Relaxed structures: GaN/In0.125Al0.375Ga0.5N on GaN(0001)

Each layer is strained to the substrate's lattice, and an alloy is one quasirandom cell.

A superlattice of the two layers (Al8Ga36In4N48), relaxed in r2SCAN:
96
Lattice="6.364 0 0 -3.182 5.5114 0 0 0 31.1272" pbc="T T T"
N 3.172 1.831 0.566
N 1.581 4.587 0.566
N -0.003 1.835 0.804
N -1.594 4.591 0.804
Ga 4.742 0.901 1.293
Ga 3.151 3.657 1.293
Ga 1.61 0.93 1.353
Ga 0.019 3.685 1.353
N 1.597 0.922 3.291
N 4.753 0.907 3.252
N 0.006 3.678 3.291
N 3.162 3.663 3.252
Ga -0.012 1.83 3.89
Ga 3.18 1.836 3.918
Ga -1.603 4.586 3.89
Ga 1.589 4.592 3.918
N -0.008 1.832 5.843
N -1.599 4.588 5.843
N 3.181 1.836 5.86
N 1.59 4.592 5.86
Ga 1.584 0.915 6.479
Ga 4.771 0.917 6.491
Ga -0.007 3.67 6.479
Ga 3.18 3.673 6.491
N 1.588 0.917 8.429
N 4.772 0.918 8.437
N -0.003 3.673 8.429
N 3.181 3.674 8.437
Ga 0 1.837 9.068
Ga 3.178 1.835 9.067
Ga -1.591 4.593 9.068
Ga 1.587 4.591 9.067
N 0.003 1.839 11.015
N 3.18 1.836 11.014
N -1.588 4.595 11.015
N 1.589 4.592 11.014
Ga 4.776 0.92 11.641
Ga 3.185 3.676 11.641
Ga 1.59 0.918 11.656
Ga -0.001 3.674 11.656
N 1.592 0.919 13.606
N 4.779 0.922 13.584
N 0.001 3.675 13.606
N 3.188 3.678 13.584
Ga -0.003 1.836 14.242
Ga 3.192 1.843 14.215
Ga -1.594 4.591 14.242
Ga 1.601 4.598 14.215
N -0.006 1.834 16.198
N 3.2 1.848 16.152
N -1.597 4.59 16.198
N 1.609 4.603 16.152
Ga 1.617 0.934 16.788
Ga 4.757 0.909 16.83
Ga 0.026 3.69 16.788
Ga 3.166 3.665 16.83
N 1.742 1.006 18.699
N 0.151 3.761 18.699
N 4.655 0.851 18.792
N 3.064 3.606 18.792
Al 3.192 1.843 19.435
Al 1.601 4.599 19.435
In 0.012 1.844 19.461
In -1.579 4.6 19.461
N 3.222 1.86 21.377
N 1.631 4.616 21.377
N -0.022 1.825 21.576
N -1.613 4.58 21.576
Al 4.763 0.913 22.044
Al 3.172 3.669 22.044
Ga 1.617 0.934 22.115
Ga 0.026 3.69 22.115
N 4.794 0.931 23.932
N 3.203 3.686 23.932
N 1.563 0.902 24.056
N -0.028 3.658 24.056
Al -0.017 1.827 24.592
Ga 3.194 1.844 24.593
Al -1.608 4.583 24.592
Ga 1.603 4.599 24.593
N -0.024 1.823 26.491
N 3.193 1.843 26.519
N -1.615 4.579 26.491
N 1.602 4.599 26.519
Ga 1.593 0.92 27.109
Ga 0.002 3.676 27.109
Ga 4.755 0.908 27.178
Ga 3.164 3.664 27.178
N 1.72 0.993 29.023
N 0.129 3.749 29.023
N 4.648 0.847 29.137
N 3.057 3.602 29.137
In 0.003 1.839 29.812
Al 3.174 1.833 29.757
In -1.588 4.595 29.812
Al 1.583 4.588 29.757
